Relaxed structures from a DFT study of interstitial H in amorphous In-Zn oxide (In:Zn = 1:1)

They can include metastable forms and reference structures, such as a clean host or a free molecule. Learned potentials proposed many of the starting structures, and made any amorphous part.

A periodic cell (HIn36O90Zn36, charge +1), relaxed in r2SCAN:
163
Lattice="12.7562 0 0 0 12.7562 0 0 0 12.7562" pbc="T T T"
O 0.493 7.2 0.128
In 8.396 5.95 0.21
In 8.998 0.922 0.329
In 4.736 7.651 0.259
O 10.943 12.316 0.291
O 6.854 1.63 0.594
O 2.129 3.81 0.591
O 6.947 7.39 0.738
O 3.915 11.082 0.728
O 3.49 1.029 0.872
In 5.468 12.684 0.931
Zn 4.119 4.369 0.968
In 10.839 4.189 1.134
O 10.369 6.266 1.116
In 11.093 10.318 1.091
In 2.05 12.211 1.097
O 9.168 9.459 1.235
O 0.567 10.514 1.227
O 10.432 2.154 1.279
O 3.667 6.15 1.283
O 6.585 10.876 1.275
Zn 11.812 0.74 1.561
O 7.566 4.84 1.802
O 0.85 1.257 1.902
Zn 6.792 3.084 1.881
O 8.692 0.224 2.214
In 0.101 6.814 2.266
O 4.903 8.259 2.304
Zn 4.981 10.168 2.292
O 4.902 3.332 2.417
O 12.626 4.687 2.414
O 11.758 8.563 2.426
In 1.55 3.415 2.534
In 8.251 10.999 2.579
Zn 3.923 1.691 2.704
In 6.8 7.328 2.855
O 1.782 7.92 2.882
O 5.068 0.175 3.102
In 0.943 9.766 3.124
O 10.319 10.652 3.194
O 10.178 3.818 3.346
In 3.523 6.885 3.324
In 9.823 8.559 3.334
O 2.014 11.698 3.316
In 9.705 1.673 3.393
Zn 8.575 4.907 3.452
O 11.494 0.437 3.598
O 7.577 2.34 3.576
O 7.594 9.185 3.552
O 8.763 6.818 3.667
O 2.625 4.825 3.911
Zn 6.71 0.587 4.007
O 2.486 2.048 3.962
O 5.453 6.089 4.019
In 0.791 0.743 4.06
Zn 4.674 4.259 4.074
O 4.729 10.211 4.285
Zn 3.764 11.893 4.316
In 11.776 4.535 4.481
O 12.596 6.473 4.54
O 7.703 11.775 4.542
Zn 11.24 11.463 4.664
O 12.69 9.813 4.918
O 0.194 2.842 5.04
O 7.928 4.949 5.348
In 6.742 9.974 5.292
O 3.155 7.508 5.508
O 10.111 8.43 5.544
O 9.521 1.613 5.564
In 7.719 2.891 5.591
Zn 11.978 8.082 5.589
O 4.521 3.32 5.748
In 2.351 3.497 5.721
Zn 6.303 6.009 5.771
Zn 1.401 6.606 5.764
Zn 8.959 6.822 5.833
Zn 3.88 9.259 5.906
O 0.529 12.477 5.899
O 7.184 7.819 6.043
O 6.74 1.064 6.059
O 3.69 12.726 6.088
Zn 11.326 2.258 6.24
Zn 1.076 10.562 6.226
Zn 4.834 1.524 6.294
O 10.885 4.189 6.398
In 8.587 12.523 6.414
O 10.527 11.51 6.474
Zn 2.003 0.453 6.949
O 5.401 10.004 6.929
O 8.074 10.517 6.937
O 2.211 5.278 6.956
H 7.093 7.878 7.022
Zn 9.811 9.678 7.048
O 2.733 10.329 7.105
Zn 3.735 6.583 7.24
O 12.661 7.111 7.218
O 2.072 2.352 7.529
O 5.55 6.015 7.515
O 7.502 3.347 7.602
Zn 9.232 4.313 7.647
O 9.642 6.207 7.648
Zn 11.699 5.457 7.662
O 11.495 1.348 7.905
O 0.085 10.064 7.949
In 4.422 11.607 7.944
In 11.985 12 7.936
O 4.919 0.991 8.29
Zn 6.897 9.92 8.323
Zn 6.828 1.584 8.397
O 8.334 0.349 8.513
O 1.101 0.004 8.673
In 6.018 4.385 8.68
Zn 1.899 4.749 8.795
O 3.852 7.775 8.818
O 7.371 8.176 8.805
O 12.74 4.173 8.912
In 12.149 8.239 8.91
O 10.208 9.024 8.907
Zn 1.912 9.987 8.854
Zn 3.575 2.187 8.974
In 0.471 2.062 9.062
O 3.953 4.083 9.076
O 9.723 3.421 9.356
O 5.933 11.106 9.431
In 10.051 1.255 9.529
In 9.064 7.12 9.473
In 5.788 7.325 9.715
O 3.239 11.144 9.78
O 7.328 5.605 9.921
O 11.04 12 9.87
O 6.605 2.767 10.039
O 11.218 6.53 10.059
O 1.073 8.675 10.115
In 7.41 12.197 10.406
Zn 2.088 12.602 10.373
O 2.297 1.816 10.45
In 11.288 4.157 10.541
In 2.745 7.417 10.516
Zn 10.271 10.295 10.493
Zn 8.167 3.802 10.598
O 11.827 1.871 10.693
O 2.059 5.454 10.65
Zn 3.926 4.658 10.931
O 8.664 0.994 11.111
O 4.634 6.448 11.227
O 8.517 10.643 11.206
In 4.55 10.649 11.371
Zn 12.074 12.71 11.45
O 5.8 8.956 11.538
O 9.032 7.526 11.585
O 5.624 12.662 11.567
Zn 5.908 2.01 11.659
O 11.539 9.358 11.903
O 1.106 11.934 11.879
O 9.34 4.297 12.036
O 3.052 8.864 12.025
O 4.546 3.327 12.118
In 11.196 7.174 12.124
In 0.97 9.364 12.219
Zn 2.811 2.278 12.273
O 12.12 4.695 12.289
Zn 1.187 5.285 12.424
In 7.744 9.175 12.473

A periodic cell (HIn36O90Zn36, charge +1), relaxed in HSE06:
163
Lattice="12.7562 0 0 0 12.7562 0 0 0 12.7562" pbc="T T T"
In 8.394 5.915 0.23
O 0.448 7.121 0.164
In 4.779 7.663 0.23
In 8.985 0.94 0.348
O 10.942 12.302 0.318
O 6.855 1.637 0.6
O 2.13 3.82 0.607
O 3.895 11.115 0.73
O 6.976 7.364 0.754
O 3.494 1.058 0.892
Zn 4.12 4.364 0.971
In 5.45 12.718 0.958
In 10.85 4.176 1.128
O 10.36 6.23 1.099
In 11.093 10.301 1.072
In 2.05 12.238 1.099
O 9.15 9.489 1.226
O 0.588 10.457 1.164
O 10.428 2.162 1.274
O 3.736 6.166 1.258
O 6.563 10.978 1.383
Zn 11.8 0.739 1.583
O 7.604 4.797 1.801
O 0.829 1.299 1.944
Zn 6.785 3.072 1.909
O 8.727 0.232 2.223
In 0.078 6.798 2.301
O 4.914 8.278 2.289
Zn 4.986 10.186 2.302
O 4.9 3.351 2.434
O 12.613 4.682 2.418
O 11.739 8.545 2.421
In 1.532 3.416 2.533
In 8.265 11.018 2.591
Zn 3.915 1.718 2.725
In 6.796 7.37 2.856
O 1.767 7.912 2.86
O 5.044 0.205 3.138
In 0.94 9.765 3.09
O 10.331 10.644 3.188
In 3.534 6.909 3.277
In 9.815 8.575 3.344
O 1.986 11.697 3.286
In 9.708 1.675 3.402
O 10.182 3.807 3.359
Zn 8.588 4.921 3.453
O 11.489 0.442 3.617
O 7.583 2.319 3.59
O 7.599 9.205 3.571
O 8.751 6.838 3.658
O 2.605 4.841 3.901
Zn 6.703 0.574 4.024
O 2.464 2.066 3.971
O 5.455 6.117 4.013
In 0.782 0.754 4.064
Zn 4.643 4.291 4.08
O 4.716 10.216 4.306
Zn 3.746 11.896 4.316
In 11.771 4.515 4.486
O 12.579 6.451 4.542
O 7.717 11.78 4.558
Zn 11.245 11.462 4.666
O 12.734 9.797 4.901
O 0.186 2.845 5.05
In 6.732 9.998 5.297
O 7.94 4.933 5.351
O 3.154 7.508 5.478
O 10.127 8.434 5.535
O 9.52 1.601 5.567
In 7.736 2.873 5.582
Zn 11.991 8.082 5.587
O 4.495 3.316 5.745
In 2.336 3.483 5.715
Zn 6.338 6.028 5.748
Zn 1.411 6.582 5.72
Zn 8.975 6.834 5.831
Zn 3.868 9.263 5.933
O 0.534 12.478 5.889
O 6.739 1.061 6.072
O 7.2 7.826 6.058
O 3.675 12.717 6.098
Zn 1.07 10.569 6.244
Zn 4.825 1.514 6.285
Zn 11.317 2.26 6.258
O 10.889 4.194 6.401
In 8.595 12.514 6.423
O 10.537 11.513 6.485
O 2.184 5.255 6.941
O 5.402 10.019 6.935
O 8.074 10.514 6.936
Zn 1.992 0.455 6.956
H 7.138 7.901 7.031
Zn 9.814 9.681 7.046
O 2.729 10.338 7.143
Zn 3.72 6.527 7.169
O 12.663 7.119 7.22
O 2.049 2.354 7.522
O 5.547 5.97 7.492
O 7.516 3.307 7.579
Zn 9.222 4.324 7.644
O 9.644 6.214 7.649
Zn 11.705 5.46 7.666
O 11.496 1.339 7.916
O 0.077 10.078 7.969
In 4.414 11.606 7.959
In 11.98 12.005 7.959
O 4.897 0.99 8.282
Zn 6.89 9.929 8.333
Zn 6.827 1.529 8.382
O 8.348 0.326 8.52
In 6.009 4.288 8.612
O 1.096 0.005 8.688
O 3.854 7.725 8.736
Zn 1.889 4.753 8.802
O 7.371 8.184 8.828
O 12.738 4.172 8.928
In 12.171 8.232 8.916
O 10.235 9.014 8.903
Zn 1.878 10.052 8.899
Zn 3.558 2.203 8.955
In 0.463 2.063 9.066
O 3.972 4.095 9.063
O 9.721 3.406 9.337
O 5.937 11.139 9.428
In 10.039 1.246 9.53
In 9.077 7.135 9.46
In 5.785 7.157 9.486
O 7.322 5.553 9.791
O 3.238 11.171 9.83
O 11.056 12.007 9.888
O 6.611 2.73 10.021
O 11.216 6.535 10.057
O 1.083 8.66 10.127
O 2.286 1.882 10.427
In 7.417 12.17 10.442
Zn 2.095 12.652 10.397
In 11.266 4.125 10.534
In 2.808 7.444 10.464
Zn 10.293 10.294 10.488
Zn 8.156 3.816 10.551
O 2.099 5.496 10.642
O 11.795 1.9 10.671
Zn 3.97 4.699 10.915
O 8.686 0.94 11.131
O 4.707 6.5 11.151
O 8.522 10.595 11.172
In 4.555 10.7 11.416
Zn 12.055 0.013 11.482
O 9.011 7.477 11.571
O 5.643 12.662 11.595
Zn 5.907 2.017 11.662
O 5.798 9.076 11.703
O 11.543 9.292 11.92
O 9.318 4.301 12.003
O 3.035 8.801 12.04
O 1.11 12.238 11.961
O 4.541 3.345 12.1
In 11.163 7.126 12.114
Zn 2.806 2.289 12.273
O 12.105 4.663 12.269
In 0.964 9.14 12.3
Zn 1.178 5.247 12.38
In 7.777 9.129 12.446

A periodic cell (In36O90Zn36), relaxed in r2SCAN:
162
Lattice="12.7562 0 0 0 12.7562 0 0 0 12.7562" pbc="T T T"
O 0.473 7.183 0.151
In 8.973 0.935 0.299
In 8.388 5.997 0.28
In 4.753 7.658 0.266
O 10.905 12.342 0.287
O 6.834 1.645 0.567
O 2.122 3.834 0.58
O 3.918 11.125 0.702
O 6.933 7.413 0.842
O 3.46 1.058 0.868
In 5.46 12.725 0.913
Zn 4.105 4.385 0.964
In 10.845 4.175 1.079
O 10.415 6.258 1.138
In 11.107 10.368 1.086
In 2.03 12.236 1.11
O 10.407 2.159 1.227
O 3.607 6.17 1.206
O 9.202 9.512 1.242
O 0.588 10.508 1.227
O 6.636 10.909 1.192
Zn 11.781 0.768 1.555
O 7.628 4.707 1.721
O 0.816 1.281 1.918
Zn 6.731 3.042 1.902
O 8.671 0.265 2.195
Zn 5.012 10.226 2.216
In 0.041 6.793 2.284
O 4.882 8.302 2.291
O 4.844 3.36 2.433
O 12.61 4.67 2.398
O 11.761 8.581 2.409
In 1.511 3.404 2.504
In 8.26 11.059 2.597
Zn 3.882 1.702 2.704
O 1.728 7.911 2.917
In 6.748 7.418 3.031
O 5.05 0.232 3.067
In 3.502 6.929 3.197
In 0.9 9.77 3.156
O 10.353 10.693 3.196
O 10.215 3.778 3.299
In 9.816 8.604 3.293
O 1.978 11.706 3.327
In 9.677 1.68 3.397
Zn 8.572 4.855 3.373
O 8.764 6.81 3.442
O 7.67 9.266 3.521
O 11.456 0.436 3.589
O 7.538 2.343 3.592
O 2.431 2.052 3.949
O 5.316 6.034 3.944
Zn 6.649 0.602 4.039
O 2.521 4.875 3.962
In 0.743 0.72 4.072
Zn 4.581 4.238 4.125
O 4.867 10.351 4.118
Zn 3.745 11.829 4.353
In 11.754 4.513 4.47
O 12.636 6.424 4.536
O 7.674 11.815 4.552
Zn 11.243 11.463 4.7
O 0.106 2.755 5.033
O 12.666 9.735 4.961
In 6.598 9.954 5.247
O 8.284 4.88 5.299
Zn 1.703 6.375 5.46
Zn 8.842 6.762 5.487
O 10.072 8.334 5.496
O 9.493 1.621 5.575
In 7.699 2.937 5.594
O 3.328 7.442 5.552
O 6.818 7.766 5.559
Zn 11.975 7.959 5.629
In 2.23 3.35 5.729
O 4.392 3.3 5.785
Zn 5.139 6.639 5.814
O 0.47 12.396 5.902
O 6.699 1.109 6.074
O 3.639 12.696 6.108
Zn 4.785 1.506 6.315
Zn 11.261 2.276 6.25
Zn 1.043 10.449 6.285
In 8.535 12.502 6.402
O 10.997 4.273 6.475
O 10.461 11.476 6.481
O 1.603 5.018 6.854
O 8.023 10.446 6.866
Zn 1.935 0.341 6.989
Zn 3.765 8.71 7.028
Zn 9.77 9.602 7.007
O 5.317 9.97 6.979
O 12.577 7.131 7.286
Zn 7.268 7.179 7.34
O 2.639 10.316 7.283
Zn 12.398 5.215 7.449
Zn 9.283 4.476 7.529
O 2.057 2.227 7.553
O 7.459 3.437 7.583
O 9.042 6.398 7.614
O 5.589 6.248 7.667
O 11.476 1.36 7.906
In 11.898 12.005 7.945
O 12.736 10.08 7.999
In 4.362 11.602 7.972
O 4.917 0.983 8.302
Zn 6.85 9.992 8.284
Zn 6.815 1.664 8.371
O 8.29 0.37 8.49
In 6.007 4.494 8.655
Zn 2.046 4.751 8.746
O 1.04 12.692 8.742
In 12.1 8.223 8.938
O 10.16 9.027 8.928
Zn 3.577 2.183 8.959
O 0.103 4.122 9.043
O 3.946 4.098 9.037
O 3.961 8.223 8.96
O 7.384 8.306 8.958
Zn 1.713 10.223 9.023
In 0.459 2.035 9.1
O 9.704 3.518 9.273
In 10.001 1.329 9.501
O 5.892 11.116 9.46
In 9.077 7.15 9.613
In 5.756 7.459 9.841
O 3.199 11.245 9.859
O 10.965 12.035 9.878
O 6.591 2.856 10.015
O 7.28 5.705 9.992
O 11.149 6.545 10.121
O 1.012 8.716 10.164
O 2.296 1.886 10.445
In 2.744 7.514 10.445
In 7.381 12.225 10.4
In 11.266 4.231 10.497
Zn 10.226 10.321 10.497
Zn 2.085 12.695 10.46
Zn 8.163 3.901 10.556
O 2.081 5.546 10.592
O 11.755 1.895 10.684
Zn 3.916 4.693 10.913
O 8.616 1.05 11.083
O 4.586 6.482 11.226
O 8.484 10.683 11.232
Zn 12.015 0.01 11.441
In 4.534 10.669 11.371
O 5.599 12.719 11.547
Zn 5.916 2.055 11.624
O 5.798 8.982 11.591
O 9.01 7.594 11.686
O 11.531 9.373 11.922
O 1.05 12.113 11.944
O 9.364 4.405 11.974
O 4.538 3.363 12.098
O 3.041 8.874 12.052
In 11.166 7.215 12.17
Zn 2.808 2.305 12.273
O 12.151 4.662 12.261
In 0.959 9.261 12.297
Zn 1.196 5.303 12.366
In 7.711 9.251 12.567

A periodic cell (In36O90Zn36), relaxed in HSE06:
162
Lattice="12.7562 0 0 0 12.7562 0 0 0 12.7562" pbc="T T T"
O 0.434 7.125 0.173
In 8.965 0.947 0.314
In 8.378 5.981 0.278
In 4.739 7.665 0.259
O 10.904 12.329 0.305
O 6.838 1.65 0.576
O 2.12 3.83 0.595
O 3.929 11.132 0.678
O 6.933 7.409 0.82
O 3.463 1.051 0.874
In 5.462 12.733 0.915
Zn 4.097 4.377 0.971
In 10.847 4.167 1.068
O 10.39 6.227 1.115
In 11.109 10.357 1.081
In 2.039 12.232 1.105
O 10.399 2.164 1.224
O 3.645 6.173 1.223
O 9.199 9.523 1.239
O 0.599 10.472 1.199
O 6.651 10.935 1.203
Zn 11.771 0.767 1.567
O 7.634 4.714 1.732
O 0.804 1.29 1.936
Zn 6.733 3.05 1.92
O 8.689 0.264 2.202
Zn 5.038 10.239 2.215
In 0.052 6.784 2.31
O 4.893 8.317 2.27
O 4.845 3.363 2.442
O 12.608 4.672 2.395
O 11.752 8.556 2.408
In 1.491 3.396 2.502
In 8.272 11.06 2.6
Zn 3.887 1.704 2.707
O 1.733 7.913 2.904
In 6.752 7.429 2.987
O 5.064 0.239 3.063
In 0.898 9.765 3.14
In 3.52 6.959 3.183
O 10.365 10.68 3.189
O 10.231 3.768 3.301
In 9.816 8.608 3.295
O 1.975 11.695 3.299
In 9.681 1.681 3.402
Zn 8.602 4.864 3.376
O 8.747 6.826 3.43
O 7.666 9.267 3.517
O 11.455 0.441 3.6
O 7.558 2.345 3.6
O 2.417 2.063 3.934
O 5.325 6.063 3.93
Zn 6.67 0.597 4.035
O 2.514 4.885 3.961
In 0.745 0.719 4.059
Zn 4.555 4.265 4.116
O 4.89 10.361 4.118
Zn 3.749 11.824 4.352
In 11.761 4.502 4.472
O 12.641 6.405 4.539
O 7.693 11.811 4.557
Zn 11.244 11.464 4.702
O 12.698 9.719 4.949
O 0.111 2.757 5.029
In 6.608 9.956 5.248
O 8.322 4.869 5.313
Zn 1.742 6.339 5.431
Zn 8.789 6.797 5.475
O 3.341 7.454 5.541
O 10.079 8.336 5.483
O 9.495 1.614 5.574
In 7.719 2.931 5.593
O 6.852 7.78 5.597
Zn 11.979 7.944 5.627
In 2.222 3.34 5.727
O 4.365 3.285 5.76
Zn 5.158 6.663 5.797
O 0.484 12.398 5.878
O 6.707 1.115 6.065
O 3.634 12.688 6.112
Zn 4.788 1.5 6.307
Zn 11.265 2.272 6.259
Zn 1.031 10.458 6.302
In 8.538 12.503 6.407
O 11.013 4.268 6.468
O 10.468 11.484 6.49
O 1.608 5.01 6.848
O 8.023 10.458 6.868
Zn 1.925 0.345 6.987
Zn 3.762 8.721 7.036
Zn 9.767 9.605 6.996
O 5.315 9.988 6.974
O 12.556 7.135 7.304
O 2.637 10.322 7.305
Zn 12.41 5.215 7.445
Zn 7.248 7.161 7.386
O 2.041 2.228 7.549
Zn 9.282 4.5 7.498
O 7.437 3.441 7.567
O 5.573 6.234 7.648
O 9.035 6.415 7.631
O 11.476 1.349 7.912
O 12.734 10.088 8.017
In 4.36 11.604 7.975
In 11.891 12.002 7.969
O 4.907 0.98 8.292
Zn 6.84 9.992 8.279
Zn 6.811 1.667 8.367
O 8.294 0.38 8.492
In 5.999 4.495 8.639
Zn 2.05 4.74 8.745
O 1.031 12.697 8.745
In 12.104 8.223 8.949
O 10.173 9.024 8.93
Zn 3.569 2.186 8.95
O 0.101 4.117 9.046
O 3.954 4.098 9.035
O 3.969 8.205 8.967
O 7.371 8.316 8.984
Zn 1.716 10.221 9.041
In 0.454 2.034 9.105
O 9.704 3.521 9.256
In 9.995 1.334 9.501
O 5.899 11.141 9.452
In 9.079 7.169 9.613
In 5.755 7.465 9.859
O 3.204 11.251 9.883
O 10.963 12.034 9.887
O 6.592 2.86 10.01
O 7.254 5.715 9.961
O 11.137 6.55 10.14
O 1.01 8.703 10.177
O 2.292 1.9 10.434
In 2.752 7.511 10.442
In 7.394 12.218 10.407
Zn 8.16 3.931 10.518
In 11.253 4.226 10.482
Zn 10.22 10.321 10.495
Zn 2.077 12.703 10.466
O 2.087 5.556 10.59
O 11.736 1.906 10.662
Zn 3.925 4.699 10.906
O 8.638 1.011 11.097
O 4.593 6.488 11.229
O 8.467 10.655 11.215
In 4.562 10.703 11.37
Zn 11.995 0.038 11.457
Zn 5.925 2.072 11.631
O 5.783 9.002 11.606
O 5.627 12.713 11.558
O 8.99 7.583 11.681
O 11.534 9.338 11.943
O 9.338 4.412 11.959
O 1.046 12.26 11.989
O 4.525 3.363 12.096
O 3.014 8.82 12.075
O 12.139 4.596 12.246
In 11.132 7.206 12.178
Zn 2.8 2.298 12.278
Zn 1.171 5.263 12.34
In 0.949 9.147 12.34
In 7.712 9.245 12.567

A periodic cell (HIn36O90Zn36, charge +1), relaxed in r2SCAN:
163
Lattice="12.7562 0 0 0 12.7562 0 0 0 12.7562" pbc="T T T"
In 8.264 5.934 0.08
O 0.407 7.233 0.113
O 10.906 12.339 0.281
In 9.001 0.914 0.355
In 4.507 7.7 0.393
O 6.834 1.594 0.56
O 2.076 3.779 0.616
O 3.45 0.999 0.842
O 6.83 7.356 0.768
O 3.889 11.068 0.753
In 5.446 12.691 0.938
Zn 4.045 4.398 0.972
In 10.725 4.236 1.147
O 10.225 6.299 1.062
In 11.056 10.351 1.107
In 2.009 12.188 1.101
O 9.14 9.509 1.244
O 0.507 10.529 1.234
O 10.39 2.183 1.325
O 3.457 6.143 1.324
O 6.568 10.884 1.281
Zn 11.767 0.767 1.564
O 7.757 4.628 1.64
O 0.814 1.228 1.893
Zn 6.779 3.018 1.902
O 8.677 0.251 2.243
O 4.876 3.284 2.34
In 0.062 6.83 2.27
Zn 4.967 10.213 2.346
O 12.554 4.715 2.419
O 4.803 8.307 2.372
O 11.685 8.559 2.404
In 1.439 3.374 2.542
In 8.23 11.052 2.624
Zn 3.86 1.674 2.666
O 1.744 7.969 2.744
In 6.712 7.415 2.915
O 5.04 0.179 3.103
In 0.865 9.756 3.137
O 10.287 10.656 3.214
In 3.415 6.855 3.343
In 9.765 8.559 3.323
O 1.979 11.671 3.325
In 9.687 1.71 3.429
O 10.156 3.846 3.439
Zn 8.532 4.944 3.367
O 7.574 9.261 3.518
O 11.455 0.423 3.602
O 7.545 2.316 3.623
O 8.664 6.848 3.611
O 5.362 5.958 3.79
O 2.444 1.97 3.95
O 2.547 4.742 3.875
Zn 4.553 4.162 4.012
Zn 6.651 0.61 4.068
In 0.747 0.69 4.061
O 4.73 10.27 4.343
Zn 3.718 11.925 4.319
In 11.76 4.596 4.521
O 12.611 6.513 4.529
O 7.642 11.796 4.602
Zn 11.201 11.455 4.683
O 12.6 9.764 4.929
O 0.147 2.818 4.966
O 7.869 4.933 5.221
O 3.103 7.568 5.34
In 6.696 9.928 5.313
Zn 6.172 5.842 5.531
O 9.546 1.653 5.609
In 7.756 2.932 5.636
Zn 11.858 7.991 5.617
O 9.997 8.407 5.555
O 4.415 3.287 5.721
In 2.248 3.421 5.685
O 6.795 7.781 5.744
Zn 1.468 6.723 5.778
Zn 3.755 9.273 5.837
Zn 8.63 6.938 5.861
O 0.509 12.421 5.912
O 6.737 1.121 6.13
O 3.716 12.667 6.128
Zn 11.353 2.294 6.249
Zn 1.005 10.473 6.231
Zn 4.796 1.528 6.333
In 8.553 12.541 6.439
O 10.475 11.529 6.49
O 11.19 4.288 6.583
O 1.914 5.165 6.887
Zn 1.997 0.377 6.97
Zn 9.789 9.688 7.034
O 5.321 9.793 7.032
O 8.018 10.504 6.952
O 2.665 10.302 7.133
O 12.692 7.117 7.224
O 5.501 5.804 7.299
Zn 5.692 7.797 7.408
O 2.075 2.267 7.501
Zn 12.706 5.154 7.609
O 9.09 6.246 7.64
O 7.66 3.376 7.656
Zn 9.506 4.401 7.705
Zn 3.597 5.622 7.759
O 11.586 1.385 7.907
In 11.978 12.025 7.919
O 12.724 10.046 7.952
In 4.398 11.562 7.966
O 4.906 0.994 8.309
Zn 6.816 1.627 8.352
Zn 7.003 9.989 8.449
O 8.335 0.363 8.547
O 1.11 12.69 8.706
In 6.321 4.511 8.775
O 4.057 7.389 8.85
Zn 3.591 2.312 8.885
O 7.093 8.16 8.885
In 12.051 8.175 8.896
O 10.104 9.016 8.905
Zn 1.734 10.137 8.887
O 4.209 4.157 9.021
In 0.56 2.105 9.128
O 0.173 4.193 9.262
O 9.793 3.382 9.372
O 5.917 11.144 9.445
In 10.135 1.232 9.506
In 8.949 7.161 9.478
O 3.213 11.114 9.784
O 11.008 11.974 9.853
O 6.635 2.736 10.067
H 1.285 4.98 10.085
O 11.102 6.565 10.112
O 1.016 8.654 10.073
O 7.225 5.736 10.236
In 5.826 7.342 10.275
O 2.38 1.825 10.426
In 2.694 7.439 10.419
In 7.369 12.306 10.423
Zn 2.123 12.634 10.396
Zn 10.183 10.308 10.494
In 11.257 4.253 10.581
O 11.879 1.788 10.711
O 1.949 5.441 10.71
Zn 8.318 3.285 10.78
Zn 3.838 4.628 10.842
O 8.694 1.127 11.12
O 8.417 10.691 11.203
O 4.381 6.426 11.435
In 4.483 10.69 11.408
Zn 12.082 12.684 11.441
O 8.9 7.628 11.578
O 5.563 12.68 11.567
Zn 5.803 2.041 11.671
O 5.711 8.989 11.674
O 11.476 9.402 11.895
O 1.114 11.885 11.861
O 9.372 4.298 11.978
O 2.977 8.881 11.979
O 4.476 3.369 12.1
In 11.085 7.251 12.154
In 0.904 9.365 12.21
Zn 2.767 2.286 12.281
O 12.101 4.671 12.362
Zn 1.135 5.321 12.577
In 7.667 9.241 12.575

A periodic cell (HIn36O90Zn36, charge +1), relaxed in HSE06:
163
Lattice="12.7562 0 0 0 12.7562 0 0 0 12.7562" pbc="T T T"
In 8.269 5.929 0.114
O 0.353 7.153 0.133
O 10.9 12.331 0.3
In 8.992 0.919 0.366
In 4.513 7.693 0.383
O 6.835 1.597 0.572
O 2.084 3.768 0.642
O 3.898 11.075 0.719
O 6.844 7.37 0.761
O 3.461 0.995 0.854
In 5.444 12.699 0.939
Zn 4.049 4.382 0.979
O 10.234 6.267 1.048
In 10.737 4.216 1.133
In 11.059 10.342 1.1
In 2.015 12.191 1.087
O 9.134 9.533 1.232
O 0.524 10.477 1.19
O 10.374 2.181 1.329
O 3.507 6.141 1.336
O 6.575 10.912 1.29
Zn 11.756 0.766 1.581
O 7.717 4.656 1.663
O 0.803 1.238 1.915
Zn 6.773 3.023 1.92
O 8.688 0.248 2.246
In 0.026 6.815 2.293
O 4.809 8.319 2.346
Zn 4.989 10.22 2.341
O 4.873 3.288 2.365
O 12.549 4.708 2.416
O 11.663 8.547 2.403
In 1.431 3.374 2.554
In 8.236 11.055 2.623
Zn 3.863 1.676 2.675
O 1.716 7.954 2.704
In 6.709 7.425 2.897
O 5.045 0.179 3.104
In 0.872 9.747 3.114
O 10.291 10.651 3.21
In 3.415 6.885 3.318
In 9.754 8.575 3.333
O 1.974 11.659 3.291
In 9.684 1.709 3.432
O 10.162 3.839 3.436
Zn 8.55 4.956 3.37
O 7.564 9.27 3.513
O 11.452 0.431 3.618
O 7.56 2.312 3.629
O 8.653 6.867 3.588
O 5.355 5.996 3.803
O 2.431 1.972 3.947
O 2.524 4.75 3.878
In 0.75 0.686 4.048
Zn 4.526 4.199 4.012
Zn 6.665 0.604 4.065
O 4.738 10.273 4.344
Zn 3.719 11.923 4.315
In 11.758 4.576 4.519
O 12.591 6.491 4.53
O 7.654 11.791 4.607
Zn 11.205 11.455 4.687
O 12.638 9.754 4.912
O 0.149 2.825 4.965
O 7.883 4.926 5.224
O 3.064 7.611 5.287
In 6.699 9.934 5.311
Zn 6.203 5.867 5.522
O 10.013 8.414 5.549
O 9.541 1.649 5.606
In 7.763 2.928 5.633
Zn 11.873 7.993 5.614
O 4.393 3.279 5.707
In 2.244 3.417 5.678
Zn 1.476 6.694 5.744
O 6.824 7.801 5.76
Zn 3.755 9.284 5.844
Zn 8.648 6.955 5.873
O 0.517 12.424 5.892
O 6.743 1.127 6.124
O 3.709 12.657 6.133
Zn 4.795 1.522 6.325
Zn 11.353 2.286 6.253
Zn 0.995 10.486 6.253
In 8.555 12.542 6.441
O 10.483 11.536 6.503
O 11.188 4.282 6.574
O 1.922 5.164 6.874
O 8.02 10.513 6.947
Zn 1.986 0.387 6.966
Zn 9.79 9.695 7.037
O 5.325 9.8 7.03
O 12.689 7.123 7.23
O 2.667 10.305 7.154
O 5.506 5.812 7.286
Zn 5.729 7.798 7.419
O 2.057 2.274 7.491
O 7.65 3.381 7.643
Zn 12.71 5.156 7.6
Zn 9.504 4.409 7.699
O 9.101 6.258 7.652
Zn 3.608 5.617 7.755
O 11.58 1.375 7.912
In 11.975 12.027 7.946
O 12.726 10.055 7.976
In 4.388 11.562 7.97
O 4.895 0.997 8.298
Zn 6.811 1.628 8.35
Zn 6.993 10.004 8.441
O 8.335 0.366 8.55
O 1.104 12.702 8.707
In 6.321 4.515 8.752
Zn 3.581 2.323 8.87
O 4.063 7.383 8.862
O 7.096 8.182 8.907
In 12.061 8.164 8.903
O 10.125 9.005 8.909
Zn 1.738 10.13 8.911
O 4.226 4.163 9.014
In 0.555 2.111 9.126
O 0.168 4.195 9.255
O 9.789 3.385 9.37
O 5.917 11.174 9.433
In 10.126 1.236 9.505
In 8.944 7.164 9.479
O 3.215 11.124 9.812
O 11.006 11.985 9.866
O 6.638 2.744 10.063
H 1.299 4.986 10.088
O 11.096 6.562 10.125
O 1.019 8.623 10.088
O 7.212 5.745 10.188
In 5.829 7.345 10.275
O 2.374 1.865 10.409
In 2.709 7.421 10.416
In 7.384 12.297 10.427
Zn 2.124 12.662 10.396
Zn 10.192 10.307 10.491
In 11.259 4.23 10.57
O 11.854 1.817 10.684
O 1.954 5.437 10.714
Zn 8.318 3.306 10.765
Zn 3.859 4.625 10.837
O 8.699 1.104 11.133
O 8.407 10.663 11.176
O 4.4 6.424 11.43
In 4.51 10.715 11.405
Zn 12.071 12.732 11.463
O 8.883 7.607 11.579
O 5.596 12.671 11.577
Zn 5.818 2.049 11.674
O 5.702 8.996 11.671
O 11.481 9.362 11.914
O 1.117 12.09 11.913
O 9.349 4.308 11.988
O 2.95 8.813 12.004
O 4.471 3.36 12.099
In 11.041 7.24 12.145
Zn 2.765 2.275 12.287
In 0.891 9.185 12.282
O 12.101 4.566 12.352
Zn 1.109 5.259 12.564
In 7.671 9.236 12.566
